Relaxed structures: GaN/In0.25Al0.125Ga0.625N on GaN(10−10)

Each layer is strained to the substrate's lattice, and an alloy is one quasirandom cell.

Bulk In0.25Al0.125Ga0.625N, strained in its (10-10) plane (2 Al, 10 Ga, 4 In and 16 N atoms), relaxed in r2SCAN+rVV10:
32
Lattice="10.362 0 0 0 6.364 0 0 -3.182 5.7495" pbc="T T T"
N 0.562 1.567 0.828
N 0.498 4.794 0.803
Ga 9.024 1.572 0.948
Ga 3.962 4.772 0.918
N 5.92 4.78 0.874
Ga 8.959 4.779 0.923
Ga 3.907 1.596 0.952
N 5.831 1.597 1.057
N 3.334 3.203 1.802
In 1.308 -0.02 1.93
In 1.231 3.198 1.906
Ga 6.505 3.183 1.92
N 8.458 3.174 1.94
N 3.43 -0.015 1.984
Ga 6.438 0.009 1.954
N 8.4 -0.004 1.957
Ga 9.053 0.008 3.837
N 5.754 0.14 3.797
N 5.972 3.062 3.769
In 3.868 3.168 3.822
Ga 9.052 3.154 3.848
N 0.615 0.005 3.911
Al 3.877 0.021 3.857
N 0.647 3.173 3.927
Ga 1.255 -1.575 4.817
In 6.472 -1.562 4.81
N 8.562 -1.596 4.802
Ga 1.256 1.571 4.821
Al 6.485 1.584 4.767
N 8.361 1.571 4.792
N 3.233 -1.462 4.853
N 3.2 1.466 4.864

A superlattice of the two layers (4 Al, 52 Ga, 8 In and 64 N atoms), relaxed in r2SCAN:
128
Lattice="10.362 0 0 0 6.364 0 0 0 22.5215" pbc="T T T"
N 5.855 4.772 0.802
Ga 3.834 1.616 0.934
Ga 9.092 1.59 0.908
Ga 3.887 4.747 0.888
N 0.624 4.769 0.935
Ga 9.036 4.767 0.873
N 0.674 1.594 0.953
N 5.767 1.593 1.043
Ga 6.46 3.205 1.845
N 8.413 3.179 1.816
N 3.237 6.345 1.81
Ga 6.458 6.341 1.837
Ga 1.286 6.351 1.842
N 8.413 6.362 1.81
Ga 1.284 3.194 1.858
N 3.231 3.202 1.864
N 0.638 3.183 3.681
Ga 3.879 3.188 3.688
N 5.83 3.199 3.684
Ga 9.05 3.183 3.666
N 5.827 6.348 3.678
N 0.644 6.362 3.671
Ga 3.875 6.359 3.664
Ga 9.052 6.361 3.661
Ga 1.284 1.59 4.584
N 3.239 1.587 4.591
Ga 6.463 1.59 4.588
N 8.414 1.589 4.586
Ga 1.282 4.773 4.59
N 3.234 4.777 4.601
Ga 6.468 4.775 4.615
N 8.418 4.774 4.592
N 0.642 1.593 6.411
Ga 3.877 1.592 6.435
N 5.829 1.592 6.435
Ga 9.051 1.592 6.432
N 0.642 4.772 6.416
Ga 3.876 4.774 6.439
N 5.827 4.773 6.448
Ga 9.054 4.772 6.436
Ga 1.282 0.001 7.32
Ga 1.283 3.182 7.327
N 3.235 0.002 7.35
Ga 6.465 0.001 7.363
N 8.415 0 7.358
N 3.237 3.182 7.364
Ga 6.462 3.183 7.369
N 8.415 3.182 7.363
N 0.643 0 9.136
N 0.648 3.184 9.149
Ga 3.871 0.001 9.188
Ga 3.866 3.184 9.215
N 5.816 3.187 9.211
Ga 9.057 3.184 9.208
N 5.82 6.362 9.203
Ga 9.056 6.363 9.202
Ga 1.275 1.586 10.056
N 3.237 1.576 10.134
Ga 6.465 1.59 10.113
N 8.402 1.59 10.122
Ga 1.277 4.78 10.06
N 3.241 4.792 10.14
Ga 6.462 4.778 10.137
N 8.399 4.775 10.129
N 0.53 1.567 11.806
N 0.528 4.8 11.811
Ga 3.949 1.572 11.958
N 5.89 1.592 11.963
Ga 8.991 1.576 11.981
Ga 3.951 4.801 11.969
N 5.896 4.781 12.015
Ga 8.988 4.788 11.99
N 3.341 3.185 12.788
In 1.307 0.003 12.942
In 1.232 3.183 12.906
Ga 6.514 3.162 12.933
N 3.43 0.006 13.031
Ga 6.453 0.031 12.979
N 8.413 0.002 13.008
N 8.469 3.179 12.984
N 5.762 0.15 14.817
N 5.971 3.041 14.779
In 3.865 3.163 14.82
N 0.626 0.007 14.936
Al 3.885 0.027 14.887
Ga 9.064 0.01 14.875
N 0.664 3.171 14.943
Ga 9.065 3.154 14.879
Al 6.493 1.581 15.792
N 8.37 1.574 15.823
Ga 1.27 4.79 15.842
In 6.474 4.793 15.804
N 8.567 4.767 15.829
N 3.21 1.47 15.888
Ga 1.268 1.572 15.854
N 3.248 4.898 15.867
N 0.517 1.609 17.596
N 5.926 1.595 17.64
N 0.578 4.751 17.612
Ga 3.967 1.589 17.686
Ga 8.976 1.596 17.694
Ga 3.917 4.777 17.716
Ga 9.037 4.756 17.714
N 5.842 4.776 17.809
N 3.344 0.017 18.575
In 1.24 0.012 18.713
In 1.314 3.164 18.73
N 3.436 3.167 18.739
Ga 6.45 3.187 18.707
N 8.413 3.178 18.716
Ga 6.515 6.363 18.675
N 8.47 6.356 18.704
N 5.771 3.311 20.544
N 5.989 6.249 20.525
Al 3.892 3.199 20.598
Ga 9.057 3.189 20.586
In 3.882 6.349 20.597
Ga 9.056 6.338 20.606
N 0.614 3.188 20.723
N 0.652 6.354 20.753
Al 6.49 4.76 21.507
N 8.379 4.752 21.542
Ga 1.27 1.613 21.634
In 6.481 1.62 21.584
N 8.582 1.589 21.556
N 3.236 1.734 21.593
N 3.202 4.628 21.594
Ga 1.272 4.747 21.639
